Relaxed structures from a DFT study of these cases:
- P on Si's site with added H near the interface of SiO2 on Si(001)
- P on Si's site near the interface of SiO2 on Si(001)

They can include metastable forms and reference structures, such as a clean host or a free molecule. Learned potentials proposed many of the starting structures, and made any amorphous part.

A periodic cell (H7O86PSi165, charge +2), relaxed in HSE06:
259
Lattice="12.1738 0 0 0 12.1738 0 -0.3008 0.1299 29.8115" pbc="T T T"
O 0.967 8.33 0.033
O 5.976 6.082 0.129
Si 9.371 11.262 0.123
O 3.818 1.376 0.254
Si 2.461 8.953 0.415
O 10.427 10.108 0.504
Si 2.266 0.923 0.558
Si 4.487 5.56 0.642
Si 11.726 7.684 0.646
Si 7.128 10.572 0.643
Si 5.298 1.915 0.712
Si 7.465 6.625 0.682
Si 11.907 3.912 0.755
Si 9.562 3.293 0.915
O 9.872 0.316 1.031
Si 2.326 10.983 1.696
Si 3.521 7.344 1.832
Si 6.119 0.076 1.94
Si 7.208 8.596 1.943
Si 10.91 9.438 1.936
Si 1.116 2.436 1.963
Si 12.102 5.874 1.997
Si 4.825 3.74 2.07
Si 8.415 4.975 2.05
Si 9.66 1.402 2.232
Si 5.327 8.015 3.243
Si 0.52 10.421 3.173
Si 4.177 11.56 3.153
Si 2.923 3.146 3.315
Si 1.768 6.645 3.263
Si 9.04 9.099 3.34
Si 7.804 0.692 3.446
Si 6.642 4.288 3.414
Si 10.249 5.563 3.394
Si 11.583 1.786 3.457
Si 1.128 8.553 4.541
Si 3.546 1.224 4.558
Si 5.992 6.185 4.639
Si 4.755 9.807 4.633
Si 10.874 3.685 4.692
Si 2.367 4.92 4.719
Si 8.443 10.967 4.676
Si -0.049 12.112 4.726
Si 7.201 2.487 4.793
Si 9.652 7.35 4.764
Si 1.78 0.616 6.011
Si 5.327 1.835 6.017
Si 0.522 4.309 6.036
Si 4.203 5.533 6.031
Si 11.525 7.979 6.012
Si 2.93 9.16 5.967
Si 6.596 10.371 6.013
Si 10.261 11.567 6.047
Si 9.061 3.082 6.075
Si 7.799 6.741 6.055
Si 9.668 1.242 7.392
Si 1.139 2.46 7.356
Si 4.774 3.681 7.37
Si 8.423 4.912 7.407
Si -0.072 6.139 7.372
Si 3.567 7.358 7.365
Si 7.208 8.562 7.405
Si 10.876 9.761 7.407
Si 2.355 10.971 7.368
Si 5.982 12.197 7.374
Si 7.82 0.647 8.717
Si 11.493 1.874 8.736
Si 2.954 3.079 8.721
Si 6.591 4.278 8.747
Si 10.276 5.526 8.726
Si 1.751 6.73 8.726
Si 0.524 10.408 8.737
Si 4.163 11.574 8.737
Si 5.386 7.941 8.752
Si 9.047 9.149 8.764
Si -0.088 0.061 10.096
Si 3.558 1.25 10.074
Si 7.234 2.467 10.095
Si 10.893 3.712 10.1
Si 2.366 4.903 10.083
Si 5.981 6.103 10.12
Si 9.647 7.299 10.114
Si 1.112 8.555 10.057
Si 4.781 9.762 10.1
Si 8.432 11.006 10.078
Si 1.731 0.677 11.45
Si 5.39 1.855 11.418
Si 9.059 3.111 11.449
Si 11.484 7.948 11.44
Si 2.922 9.148 11.412
Si 6.603 10.407 11.431
Si 10.247 11.64 11.435
Si 0.582 4.281 11.462
Si 4.155 5.476 11.499
Si 7.828 6.666 11.473
Si 7.204 8.547 12.716
Si 10.805 9.775 12.743
Si 2.311 10.972 12.725
Si 6.013 0.066 12.797
Si 9.674 1.308 12.802
Si 4.815 3.639 12.833
Si -0.048 6.112 12.791
Si 3.516 7.351 12.811
Si 1.175 2.483 12.877
Si 8.449 4.869 12.901
Si 0.484 10.343 14.043
Si 7.828 0.771 14.148
Si 5.401 7.938 14.091
Si 8.966 9.207 14.099
Si 4.103 11.633 14.065
Si 11.485 1.91 14.195
Si 3.043 3.027 14.249
Si 10.353 5.51 14.194
P 1.735 6.692 14.206
Si 6.576 4.231 14.27
Si 5.04 9.901 15.303
Si 9.645 7.392 15.409
Si 8.407 11.096 15.413
Si -0.097 12.161 15.403
Si 5.95 6.162 15.484
Si 0.96 8.495 15.464
Si 3.595 1.127 15.633
Si 10.893 3.704 15.637
Si 2.457 4.91 15.563
Si 7.136 2.4 15.742
H 3.995 9.191 16.29
Si 7.893 6.591 16.666
Si 10.311 11.427 16.719
Si 1.776 0.111 16.779
Si 6.507 11.004 16.783
Si 8.858 3.559 16.893
Si 0.64 4.317 16.913
Si 11.169 8.399 16.857
Si 5.533 1.073 17.016
Si 4.24 5.625 16.979
Si 2.543 9.232 16.969
O 8.254 5.066 17.116
O 10.793 9.934 17.187
O 2.317 10.784 17.234
H 4.647 4.347 17.633
O 0.417 5.761 17.617
H 10.067 0.096 17.915
O 7.784 7.628 17.911
O 1.086 3.291 18.089
O 6.853 10.161 18.14
O 1.298 0.719 18.2
O 2.913 8.365 18.271
O 9.196 3.103 18.419
O 11.332 7.811 18.356
Si 4.086 7.281 18.7
Si 6.968 8.688 18.813
O 10.366 5.439 18.947
Si 11.7 6.322 18.851
O 5.449 8.127 18.885
Si 1.593 2.072 19.028
Si 4.595 1.321 19.238
O 3.2 2.185 19.22
Si 9.656 4.138 19.595
O 4.285 11.997 19.8
O 5.63 2.092 20.199
O 0.394 6.333 20.18
O 3.723 6.677 20.162
O 7.755 8.836 20.198
O 0.771 1.982 20.408
O 8.405 4.651 20.435
O 10.762 3.396 20.456
H 2.114 10.999 20.634
O 6.085 5.731 20.8
O 10.587 0.86 21.116
O 8.002 1.45 21.086
O 8.712 11.132 21.119
Si 3.449 11.382 21.088
Si 11.527 2.185 21.171
H 2.424 7.958 21.15
Si 4.723 6.338 21.427
Si 6.558 2.008 21.528
Si 7.275 4.919 21.537
Si 8.097 9.697 21.537
Si 9.116 0.422 21.656
Si 0.526 6.955 21.671
O 1.666 8.091 21.721
O 4.204 10.093 21.697
O 6.728 3.507 22.098
O 11.301 7.634 22.059
O 3.363 0.36 22.215
O 5.052 7.704 22.199
O 4.031 5.22 22.34
O 6.709 9.825 22.333
O 9.177 8.998 22.478
O 0.822 5.693 22.628
Si 5.228 9.257 22.617
O 5.867 1.067 22.654
O 11.767 2.653 22.691
O 7.769 5.816 22.782
Si 4.346 1.131 23.238
O 3.913 2.678 23.189
O 9.966 4.572 23.199
Si 10.369 8.227 23.224
O 9.05 0.51 23.265
Si 3.887 4.22 23.609
Si 11 3.508 23.837
Si 8.951 5.637 23.876
O 9.716 7.033 24.102
Si 1.088 5.307 24.169
O 11.253 9.151 24.215
O 4.976 9.412 24.208
O 2.462 4.497 24.289
O 11.31 0.244 24.473
Si 9.857 0.926 24.597
O 4.247 0.443 24.7
O 10.099 2.516 24.728
O -0.083 4.321 24.702
O 5.051 4.507 24.696
O 1.15 6.662 25.023
O 1.703 11.992 24.977
O 4.812 7.043 25.154
O 8.398 5.098 25.281
Si 5.431 8.499 25.477
O 7.054 8.505 25.625
Si 0.227 12.151 25.62
Si 11.172 9.37 25.83
Si 3.087 12.271 25.781
O 9.066 0.447 25.895
Si 4.952 5.61 25.878
O 9.585 9.415 26.108
O -0.246 10.739 26.291
Si 1.12 7.368 26.474
O 2.257 8.516 26.516
O 0.322 1.301 26.589
O 11.865 8.124 26.616
Si 8.073 9.267 26.635
O 2.914 1.389 26.749
O 3.306 10.999 26.743
Si 7.757 5.069 26.758
O 3.684 5.231 26.78
O 6.289 5.735 26.759
O 7.468 10.756 26.833
O 4.807 8.971 26.895
O 7.464 3.553 27.206
Si 8.29 12.1 27.191
Si 3.314 9.476 27.268
Si 1.562 1.922 27.472
O 1.753 3.542 27.633
O 1.387 6.196 27.579
O 7.286 1.039 27.768
Si 2.478 5 27.817
O 8.734 5.876 27.77
O 8.168 8.471 28.036
Si 7.29 2.514 28.419
O 9.332 11.739 28.373
Si 8.739 7.153 28.796
O 1.28 1.215 28.905
O 3.009 9.386 28.857
H -0.167 4.277 29.159
H 6.03 10.485 29.221
O 5.898 2.592 29.26
O 3.157 5.17 29.282
O 10.261 7.424 29.346
O 8.554 2.809 29.375

A periodic cell (H7O86PSi165, charge +1, net moment 1 μB), relaxed in HSE06:
259
Lattice="12.1738 0 0 0 12.1738 0 -0.3008 0.1299 29.8115" pbc="T T T"
O 0.96 8.335 0.032
O 5.964 6.085 0.126
Si 9.352 11.269 0.123
O 3.8 1.381 0.249
Si 2.451 8.964 0.416
O 10.404 10.107 0.496
Si 2.246 0.931 0.554
Si 4.476 5.565 0.645
Si 7.109 10.576 0.637
Si 5.28 1.919 0.71
Si 7.451 6.629 0.684
Si 11.72 7.689 0.651
Si 11.887 3.915 0.754
Si 9.543 3.293 0.915
O 9.857 0.314 1.039
Si 2.303 10.99 1.694
Si 3.503 7.348 1.83
Si 6.096 0.079 1.936
Si 7.186 8.6 1.94
Si 10.89 9.442 1.931
Si 1.093 2.438 1.962
Si 8.394 4.974 2.049
Si 12.083 5.875 1.998
Si 4.804 3.742 2.07
Si 9.637 1.404 2.236
Si 4.153 11.563 3.149
Si 5.306 8.016 3.241
Si 0.495 10.423 3.17
Si 2.9 3.147 3.315
Si 1.749 6.645 3.262
Si 9.02 9.097 3.335
Si 7.779 0.691 3.445
Si 6.62 4.287 3.415
Si 10.226 5.559 3.393
Si 11.56 1.786 3.458
Si 1.099 8.55 4.538
Si 3.519 1.224 4.557
Si 5.964 6.182 4.637
Si 4.724 9.806 4.626
Si 10.845 3.68 4.694
Si 2.338 4.919 4.721
Si 8.414 10.962 4.671
Si 12.096 12.109 4.725
Si 7.172 2.483 4.792
Si 9.621 7.344 4.76
Si 1.752 0.611 6.008
Si 5.298 1.831 6.018
Si 0.49 4.306 6.039
Si 4.175 5.529 6.031
Si 11.492 7.971 6.008
Si 2.9 9.156 5.962
Si 6.563 10.368 6.005
Si 10.23 11.557 6.043
Si 9.031 3.071 6.077
Si 7.767 6.736 6.052
Si 9.632 1.225 7.392
Si 1.105 2.453 7.354
Si 4.74 3.675 7.37
Si 8.386 4.902 7.403
Si 12.061 6.134 7.376
Si 3.532 7.352 7.363
Si 7.163 8.557 7.398
Si 10.837 9.748 7.402
Si 2.324 10.964 7.363
Si 5.95 12.188 7.371
Si 7.785 0.626 8.724
Si 11.457 1.859 8.73
Si 2.919 3.069 8.718
Si 6.557 4.266 8.748
Si 10.227 5.523 8.728
Si 1.715 6.722 8.723
Si 0.489 10.392 8.723
Si 4.133 11.561 8.733
Si 5.347 7.932 8.754
Si 8.997 9.144 8.754
Si 3.525 1.236 10.065
Si 7.199 2.451 10.091
Si 10.847 3.699 10.086
Si 2.328 4.892 10.079
Si 5.937 6.089 10.119
Si 9.572 7.297 10.108
Si 1.076 8.547 10.053
Si 4.742 9.752 10.105
Si 8.383 10.982 10.094
Si 12.048 12.213 10.082
Si 1.699 0.636 11.428
Si 5.361 1.825 11.412
Si 9.019 3.101 11.448
Si 0.53 4.269 11.441
Si 11.416 7.953 11.4
Si 2.884 9.137 11.416
Si 10.212 11.627 11.43
Si 4.115 5.462 11.498
Si 7.76 6.666 11.495
Si 6.556 10.374 11.461
Si 12.037 6.114 12.731
Si 10.77 9.766 12.737
Si 2.292 10.961 12.744
Si 9.642 1.297 12.795
Si 1.123 2.447 12.828
Si 4.781 3.609 12.815
Si 3.469 7.331 12.81
Si 7.098 8.51 12.787
Si 5.961 12.217 12.809
Si 8.391 4.856 12.901
Si 0.456 10.309 14.044
Si 7.796 0.752 14.134
P 1.63 6.697 14.109
Si 8.923 9.191 14.082
Si 4.104 11.555 14.107
Si 11.461 1.887 14.183
Si 2.996 2.952 14.186
Si 10.3 5.511 14.178
Si 5.277 7.935 14.2
Si 6.527 4.2 14.277
Si 2.339 4.877 15.336
Si 9.649 7.41 15.407
Si 8.35 11.068 15.392
Si -0.126 12.139 15.398
Si 5.876 6.101 15.512
Si 1.044 8.503 15.483
Si 4.76 9.797 15.531
Si 3.547 1.082 15.624
Si 10.885 3.702 15.607
Si 7.116 2.378 15.737
Si 7.87 6.606 16.629
Si 6.442 10.943 16.745
Si 10.262 11.405 16.688
Si 11.227 8.411 16.824
Si 2.846 9.282 16.774
Si 1.742 12.216 16.798
Si 8.851 3.563 16.869
Si 0.656 4.324 16.859
Si 5.505 1.037 16.986
O 8.29 5.088 17.06
O 10.766 9.923 17.163
O 2.22 10.713 17.243
H 3.668 4.576 17.486
Si 4.817 5.522 17.524
O 0.437 5.733 17.623
H 10.017 0.077 17.884
O 7.691 7.606 17.904
O 1.128 3.257 17.986
O 3.107 8.328 18.084
O 6.958 10.206 18.124
O 1.288 0.687 18.219
H 5.888 4.809 18.269
O 11.366 7.816 18.327
O 9.175 3.136 18.412
Si 11.708 6.328 18.827
Si 4.245 7.399 18.794
Si 7.049 8.756 18.841
O 10.353 5.474 18.924
Si 1.596 2.069 18.983
O 5.522 8.33 19.145
Si 4.599 1.317 19.212
O 3.199 2.173 19.212
Si 9.631 4.185 19.574
O 4.303 12.003 19.816
O 5.631 2.103 20.174
O 0.367 6.329 20.182
O 7.942 8.882 20.17
O 3.72 6.859 20.251
O 0.757 2.063 20.361
O 8.377 4.711 20.411
O 10.723 3.454 20.467
H 2.127 11.008 20.652
O 6.064 5.805 20.839
O 10.6 0.921 21.12
O 8.007 1.496 21.086
Si 11.53 2.253 21.149
H 2.405 7.957 21.127
O 8.757 11.186 21.134
Si 3.459 11.406 21.1
Si 6.552 2.044 21.505
Si 7.259 4.966 21.528
Si 4.715 6.424 21.482
Si 8.161 9.741 21.529
Si 9.131 0.482 21.657
Si 0.511 6.979 21.655
O 1.641 8.124 21.687
O 4.212 10.137 21.757
O 6.707 3.548 22.071
O 11.287 7.652 22.065
O 3.357 0.404 22.211
O 5.082 7.741 22.315
O 6.738 9.852 22.269
O 4.008 5.276 22.353
O 9.199 9.069 22.539
O 5.866 1.112 22.645
O 0.827 5.733 22.632
Si 5.268 9.311 22.641
O 11.79 2.71 22.675
O 7.772 5.839 22.786
Si 4.345 1.173 23.228
O 3.913 2.721 23.197
O 9.967 4.597 23.204
Si 10.381 8.251 23.243
O 9.054 0.573 23.268
Si 3.883 4.264 23.61
Si 11.017 3.544 23.831
Si 8.951 5.66 23.878
O 9.716 7.056 24.115
Si 1.092 5.348 24.169
O 11.286 9.152 24.239
O 5.057 9.493 24.241
O 2.461 4.531 24.303
O 11.315 0.256 24.468
Si 9.872 0.961 24.597
O 4.251 0.482 24.694
O 10.137 2.545 24.737
O -0.08 4.365 24.706
O 5.051 4.56 24.691
O 1.155 6.7 25.029
O 1.711 12.015 24.971
O 4.806 7.1 25.175
O 8.395 5.115 25.282
Si 5.458 8.543 25.496
Si 0.236 12.173 25.613
O 7.08 8.506 25.653
Si 3.096 0.124 25.774
Si 11.194 9.39 25.848
O 9.082 0.48 25.898
Si 4.95 5.657 25.878
O 9.607 9.434 26.127
O -0.231 10.765 26.299
Si 1.137 7.395 26.483
O 2.282 8.535 26.52
O 0.326 1.327 26.576
O 11.887 8.156 26.647
O 2.916 1.409 26.749
Si 8.095 9.287 26.65
O 3.312 11.025 26.739
Si 7.75 5.093 26.756
O 3.687 5.261 26.782
O 6.288 5.771 26.758
O 7.484 10.777 26.822
O 4.83 9.014 26.916
O 7.446 3.581 27.212
Si 8.294 12.127 27.184
Si 3.328 9.505 27.275
Si 1.562 1.943 27.467
O 1.753 3.562 27.624
O 1.393 6.218 27.584
O 7.275 1.061 27.746
Si 2.481 5.018 27.814
O 8.728 5.901 27.767
O 8.182 8.504 28.059
Si 7.273 2.529 28.414
O 9.321 11.766 28.378
Si 8.734 7.168 28.805
O 1.268 1.234 28.896
O 3.004 9.412 28.861
H -0.187 4.277 29.157
H 6.017 10.491 29.21
O 5.881 2.595 29.255
O 3.153 5.172 29.282
O 10.259 7.424 29.348
O 8.539 2.81 29.37

A periodic cell (H7O86PSi165), relaxed in HSE06:
259
Lattice="12.1738 0 0 0 12.1738 0 -0.3008 0.1299 29.8115" pbc="T T T"
O 0.957 8.339 0.032
O 5.969 6.094 0.126
Si 9.359 11.273 0.133
O 3.804 1.393 0.244
Si 2.451 8.964 0.417
O 10.417 10.12 0.509
Si 2.253 0.936 0.561
Si 4.481 5.571 0.646
Si 5.284 1.93 0.71
Si 7.456 6.635 0.691
Si 11.717 7.694 0.656
Si 7.117 10.584 0.65
Si 11.895 3.927 0.759
Si 9.55 3.307 0.922
O 9.863 0.336 1.026
Si 2.311 10.996 1.694
Si 3.51 7.355 1.833
Si 6.105 0.092 1.939
Si 7.197 8.607 1.949
Si 10.901 9.449 1.944
Si 1.105 2.451 1.965
Si 12.091 5.886 2.006
Si 4.815 3.752 2.073
Si 8.405 4.989 2.058
Si 9.649 1.415 2.236
Si 4.16 11.578 3.15
Si 5.314 8.027 3.247
Si 0.508 10.433 3.179
Si 2.911 3.163 3.318
Si 1.757 6.659 3.27
Si 9.03 9.109 3.346
Si 7.791 0.705 3.446
Si 6.631 4.301 3.419
Si 10.238 5.575 3.406
Si 11.571 1.801 3.46
Si 3.534 1.242 4.558
Si 5.98 6.196 4.644
Si 1.115 8.566 4.551
Si 4.731 9.823 4.626
Si 10.861 3.695 4.704
Si 2.354 4.935 4.729
Si 8.427 10.978 4.678
Si 12.112 12.127 4.729
Si 7.192 2.499 4.794
Si 9.64 7.363 4.776
Si 1.769 0.634 6.01
Si 5.316 1.856 6.016
Si 0.508 4.324 6.048
Si 4.191 5.549 6.04
Si 11.512 7.994 6.027
Si 2.917 9.175 5.976
Si 6.566 10.391 6.002
Si 10.246 11.58 6.048
Si 9.047 3.089 6.087
Si 7.783 6.752 6.063
Si 5.969 0.045 7.369
Si 9.654 1.246 7.405
Si 1.131 2.473 7.363
Si 4.764 3.696 7.377
Si 8.406 4.918 7.418
Si 12.083 6.152 7.389
Si 3.551 7.371 7.376
Si 7.163 8.582 7.39
Si 10.862 9.783 7.416
Si 2.346 10.994 7.369
Si 7.8 0.653 8.73
Si 11.485 1.883 8.741
Si 2.946 3.095 8.729
Si 10.25 5.54 8.742
Si 1.737 6.742 8.739
Si 8.995 9.181 8.729
Si 0.519 10.437 8.743
Si 4.158 11.6 8.735
Si 6.575 4.288 8.766
Si 5.366 7.95 8.77
Si -0.077 0.09 10.121
Si 3.559 1.271 10.083
Si 7.223 2.473 10.111
Si 10.894 3.717 10.106
Si 2.357 4.909 10.099
Si 5.945 6.101 10.148
Si 9.558 7.341 10.07
Si 1.099 8.581 10.053
Si 4.768 9.791 10.095
Si 8.409 11.01 10.094
Si 11.388 8.008 11.337
Si 5.389 1.853 11.444
Si 2.924 9.169 11.403
Si 10.238 11.661 11.432
Si 1.75 0.719 11.484
Si 9.06 3.114 11.454
Si 0.564 4.316 11.476
Si 4.123 5.488 11.544
Si 7.789 6.68 11.495
Si 6.587 10.388 11.458
Si -0.123 6.223 12.657
Si 10.788 9.798 12.727
Si 2.318 10.989 12.734
Si 9.685 1.319 12.817
Si 3.415 7.367 12.821
Si 7.111 8.515 12.788
Si 5.999 12.222 12.819
Si 1.211 2.538 12.93
Si 4.816 3.628 12.871
Si 8.457 4.871 12.901
P 1.549 6.802 14.001
Si 0.467 10.384 14.036
Si 10.383 5.535 14.141
Si 8.947 9.195 14.073
Si 4.157 11.482 14.098
Si 7.84 0.742 14.154
Si 11.511 1.925 14.207
Si 5.292 7.89 14.188
Si 3.124 2.916 14.348
Si 6.612 4.204 14.276
Si 9.715 7.414 15.374
Si 1.056 8.541 15.361
Si 8.384 11.051 15.415
Si -0.09 12.178 15.42
H 2.84 5.833 15.531
Si 5.992 6.099 15.523
Si 4.804 9.742 15.528
Si 3.621 0.967 15.631
Si 11.017 3.76 15.606
Si 7.193 2.381 15.752
Si 2.919 4.468 16.089
Si 7.975 6.596 16.622
Si 2.856 9.206 16.71
Si 10.307 11.392 16.698
Si 11.306 8.415 16.768
Si 6.465 10.908 16.759
Si 1.796 12.14 16.822
Si 8.966 3.572 16.862
Si 5.563 1.015 16.998
Si 0.791 4.196 17.007
O 8.374 5.081 17.092
O 10.822 9.912 17.169
Si 4.709 5.304 17.33
O 2.246 10.624 17.255
O 0.565 5.661 17.669
O 7.846 7.609 17.896
H 10.048 12.22 17.905
O 3.116 8.182 17.977
H 5.592 4.408 18.127
O 0.869 3.13 18.241
O 6.927 10.149 18.15
O 1.353 0.58 18.264
O 11.449 7.769 18.256
O 9.286 3.116 18.403
Si 4.232 7.208 18.66
Si 11.807 6.309 18.812
Si 7.05 8.673 18.804
O 10.465 5.441 18.981
O 5.545 8.113 18.967
Si 1.568 1.947 19.081
Si 4.596 1.31 19.201
O 3.179 2.154 19.219
Si 9.735 4.138 19.587
O 4.305 11.993 19.81
O 5.606 2.096 20.195
O 0.456 6.387 20.176
O 3.756 6.735 20.163
O 7.854 8.814 20.195
O 8.466 4.646 20.428
O 0.798 1.842 20.5
O 10.803 3.369 20.487
H 2.132 10.977 20.639
O 6.121 5.744 20.801
O 7.986 1.43 21.076
H 2.458 7.95 21.131
Si 3.467 11.373 21.08
O 10.577 0.844 21.16
Si 11.547 2.145 21.201
O 8.727 11.124 21.153
Si 4.748 6.354 21.407
Si 6.549 2.015 21.505
Si 7.318 4.92 21.508
Si 8.13 9.675 21.534
Si 9.1 0.422 21.671
Si 0.567 6.976 21.667
O 4.225 10.091 21.707
O 1.752 8.061 21.774
O 6.753 3.513 22.071
O 11.354 7.685 22.063
O 3.367 0.347 22.218
O 5.081 7.687 22.239
O 4.051 5.218 22.31
O 6.734 9.799 22.32
O 9.194 8.997 22.516
O 0.795 5.697 22.631
Si 5.25 9.248 22.612
O 5.865 1.094 22.658
O 11.785 2.622 22.727
O 7.809 5.808 22.769
Si 4.34 1.139 23.226
O 3.894 2.684 23.191
O 9.989 4.552 23.213
Si 10.403 8.231 23.229
O 9.02 0.542 23.284
Si 3.895 4.235 23.582
Si 11.023 3.494 23.855
Si 8.98 5.632 23.868
O 9.768 7.017 24.097
Si 1.089 5.318 24.163
O 11.269 9.156 24.24
O 5 9.424 24.209
O 2.479 4.536 24.276
O 11.287 0.227 24.486
Si 9.844 0.935 24.607
O 4.239 0.458 24.698
O -0.059 4.313 24.717
O 5.057 4.519 24.678
O 10.119 2.517 24.764
O 1.136 6.672 25.024
O 1.69 11.999 24.976
O 4.803 7.055 25.166
O 8.412 5.112 25.28
Si 5.433 8.509 25.476
O 7.056 8.503 25.637
Si 0.216 12.154 25.625
Si 11.175 9.375 25.849
Si 3.079 12.28 25.772
O 9.053 0.459 25.908
Si 4.952 5.612 25.867
O 9.586 9.42 26.124
O -0.245 10.745 26.313
Si 1.121 7.374 26.474
O 2.259 8.522 26.509
O 0.313 1.309 26.586
O 11.868 8.131 26.638
Si 8.071 9.273 26.645
O 2.903 1.393 26.746
O 6.29 5.735 26.747
O 3.299 11.008 26.735
Si 7.761 5.076 26.751
O 3.69 5.22 26.775
O 7.462 10.762 26.836
O 4.807 8.986 26.894
O 7.467 3.558 27.201
Si 8.278 12.108 27.201
Si 3.311 9.485 27.265
Si 1.554 1.928 27.472
O 1.749 3.548 27.63
O 1.396 6.201 27.575
O 7.273 1.048 27.776
Si 2.484 5.002 27.814
O 8.726 5.888 27.771
O 8.163 8.48 28.046
Si 7.28 2.527 28.421
O 9.319 11.745 28.38
Si 8.731 7.159 28.807
O 1.267 1.222 28.902
O 2.997 9.395 28.852
H -0.182 4.296 29.161
H 6.031 10.497 29.219
O 5.883 2.61 29.252
O 3.16 5.175 29.277
O 10.254 7.432 29.348
O 8.541 2.825 29.377
